Relaxed surfaces of VS (P63/mmc)

Miller indices refer to the conventional cell with roughly a = 3.6 Å, c = 5.8 Å. A slab's termination, or an adsorbate's site, needn't be the most stable one. Unless it was free, the lattice is the bulk crystal's, which may come from another functional.

A (11-20) slab with N added as an adsorbate (1 N, 16 S and 16 V atoms, net moment 1 μB), relaxed in r2SCAN with the first 24 atoms held:
33
Lattice="0 5.8475 0 -6.1553 0 0 0 0 26.9045" pbc="T T F"
S -4.91 1.462 5.959
S -1.245 4.386 5.959
V -3.078 0 6.565
V -3.078 2.924 6.566
V 0 0 7.639
V 0 2.924 7.639
S -1.95 1.462 8.014
S -4.205 4.386 8.014
S -5.106 1.462 9.487
S -1.049 4.386 9.487
V -3.078 0 9.691
V -3.078 2.924 9.69
V 0 0 11.224
V 0 2.924 11.224
S -2.031 1.462 11.417
S -4.124 4.386 11.417
S -5.109 1.462 12.988
S -1.047 4.386 12.988
V -3.078 0 13.181
V -3.078 2.924 13.181
V 0 0 14.714
V 0 2.924 14.715
S -2.028 1.462 14.918
S -4.127 4.386 14.918
S -1.128 4.375 16.393
S -5.15 1.458 16.565
V -3.101 0.01 16.716
V -3.109 2.914 16.675
V -0.192 3.018 18.129
S -4.265 4.396 18.339
V -0.311 5.606 18.253
S -1.963 1.465 18.436
N -0.805 4.418 19.271

A (11-20) slab with N added as an adsorbate (1 N, 16 S and 16 V atoms, net moment 1 μB), relaxed in r2SCAN with the first 24 atoms held:
33
Lattice="0 5.8475 0 -6.1553 0 0 0 0 26.9045" pbc="T T F"
S -4.91 1.462 5.959
S -1.245 4.386 5.959
V -3.078 0 6.565
V -3.078 2.924 6.566
V 0 0 7.639
V 0 2.924 7.639
S -1.95 1.462 8.014
S -4.205 4.386 8.014
S -5.106 1.462 9.487
S -1.049 4.386 9.487
V -3.078 0 9.691
V -3.078 2.924 9.69
V 0 0 11.224
V 0 2.924 11.224
S -2.031 1.462 11.417
S -4.124 4.386 11.417
S -5.109 1.462 12.988
S -1.047 4.386 12.988
V -3.078 0 13.181
V -3.078 2.924 13.181
V 0 0 14.714
V 0 2.924 14.715
S -2.028 1.462 14.918
S -4.127 4.386 14.918
S -1.126 4.357 16.363
S -5.063 1.446 16.46
V -3.051 0.02 16.744
V -3.135 2.947 16.734
V -0.174 0.009 17.842
V -6.11 3.022 17.969
S -1.856 1.53 18.438
S -3.994 4.423 18.543
N -5.659 4.657 19.042

A (11-20) slab (16 S and 16 V atoms), relaxed in r2SCAN with the first 24 atoms held:
32
Lattice="0 5.8475 0 -6.1553 0 0 0 0 26.9045" pbc="T T F"
S -4.91 1.462 5.959
S -1.245 4.386 5.959
V -3.078 0 6.565
V -3.078 2.924 6.566
V 0 0 7.639
V 0 2.924 7.639
S -1.95 1.462 8.014
S -4.205 4.386 8.014
S -5.106 1.462 9.487
S -1.049 4.386 9.487
V -3.078 0 9.691
V -3.078 2.924 9.69
V 0 0 11.224
V 0 2.924 11.224
S -2.031 1.462 11.417
S -4.124 4.386 11.417
S -5.109 1.462 12.988
S -1.047 4.386 12.988
V -3.078 0 13.181
V -3.078 2.924 13.181
V 0 0 14.714
V 0 2.924 14.715
S -2.028 1.462 14.918
S -4.127 4.386 14.918
S -5.029 1.461 16.392
S -1.128 4.385 16.39
V -3.077 0 16.766
V -3.079 2.926 16.766
V -0.023 0.012 17.84
V -6.138 2.936 17.841
S -1.836 1.473 18.447
S -4.325 4.397 18.445
